Relaxed crystal structures

WMoTe4 (Pmma), relaxed in r2SCAN:
{"group": "Pmma", "cell": {"a": 14.75, "b": 3.564, "c": 6.173}, "sites": [["Mo", "2e", 0.25, 0, 0.3322], ["W", "2f", 0.25, 0.5, 0.8339], ["Te", "4i", 0.1287, 0, 0.6661], ["Te", "4j", 0.1285, 0.5, 0.1665]]}

WCrSi4 (P6422), relaxed in r2SCAN:
{"group": "P6_422", "cell": {"a": 4.499, "c": 12.918}, "sites": [["Cr", "3c", 0.5, 0, 0], ["W", "3d", 0.5, 0, 0.5], ["Si", "6i", 0.1601, 0.3202, 0], ["Si", "6j", 0.168, 0.336, 0.5]]}

LuWB4 (Pbam), relaxed in r2SCAN:
{"group": "Pbam", "cell": {"a": 5.973, "b": 11.526, "c": 3.574}, "sites": [["Lu", "4g", 0.1282, 0.1489, 0], ["W", "4g", 0.1314, 0.4154, 0], ["B", "4h", 0.2896, 0.3131, 0.5], ["B", "4h", 0.368, 0.4683, 0.5], ["B", "4h", 0.3852, 0.0482, 0.5], ["B", "4h", 0.4779, 0.1947, 0.5]]}

WOI4 (I4/m), relaxed in r2SCAN:
{"group": "I4/m", "cell": {"a": 10.186, "c": 3.8}, "sites": [["W", "2a", 0, 0, 0], ["O", "2b", 0, 0, 0.5], ["I", "8h", 0.0701, 0.2557, 0]]}

WOBr4 (I4), relaxed in r2SCAN:
{"group": "I4", "cell": {"a": 9.344, "c": 3.883}, "sites": [["W", "2a", 0, 0, 0.078], ["O", "2a", 0, 0, 0.5278], ["Br", "8c", 0.0676, 0.2528, 0.011]]}

WMoI4 (Cmc21), relaxed in r2SCAN:
{"group": "Cmc2_1", "cell": {"a": 16.662, "b": 12.808, "c": 12.845}, "sites": [["W", "8b", 0.1118, 0.2505, 0], ["W", "4a", 0, 0.3806, 0.0667], ["Mo", "4a", 0, 0.1191, 0.9326], ["Mo", "4a", 0, 0.1828, 0.1316], ["Mo", "4a", 0, 0.3186, 0.8687], ["I", "8b", 0.2819, 0.2504, -0.0001], ["I", "4a", 0, 0.5905, 0.1569], ["I", "4a", 0, 0.9078, 0.8422], ["I", "8b", 0.1185, 0.318, 0.2086], ["I", "8b", 0.1181, 0.1832, 0.7916], ["I", "8b", 0.1183, 0.0417, 0.0672], ["I", "8b", 0.1186, 0.4597, 0.9328]]}

WMoTe4 (Cm), relaxed in r2SCAN:
{"group": "Cm", "cell": {"a": 12.35, "b": 14.261, "c": 7.727, "beta": 105.46}, "sites": [["Mo", "2a", 0.0008, 0, 0], ["Mo", "2a", 0.5, 0, 0], ["Mo", "4b", 0.2499, 0.1245, 0], ["W", "4b", -0.0004, 0.2506, 0], ["W", "4b", 0.2502, 0.375, 0], ["Te", "2a", 0.2069, 0, 0.2408], ["Te", "2a", 0.7069, 0, 0.2405], ["Te", "4b", 0.2066, 0.25, 0.2401], ["Te", "4b", 0.4566, 0.1246, 0.2406], ["Te", "4b", 0.457, 0.3749, 0.2403], ["Te", "2a", 0.1266, 0, 0.7593], ["Te", "2a", 0.6267, 0, 0.7596], ["Te", "4b", 0.1266, 0.25, 0.76], ["Te", "4b", 0.3764, 0.1246, 0.7595], ["Te", "4b", 0.3769, 0.3749, 0.7599]]}
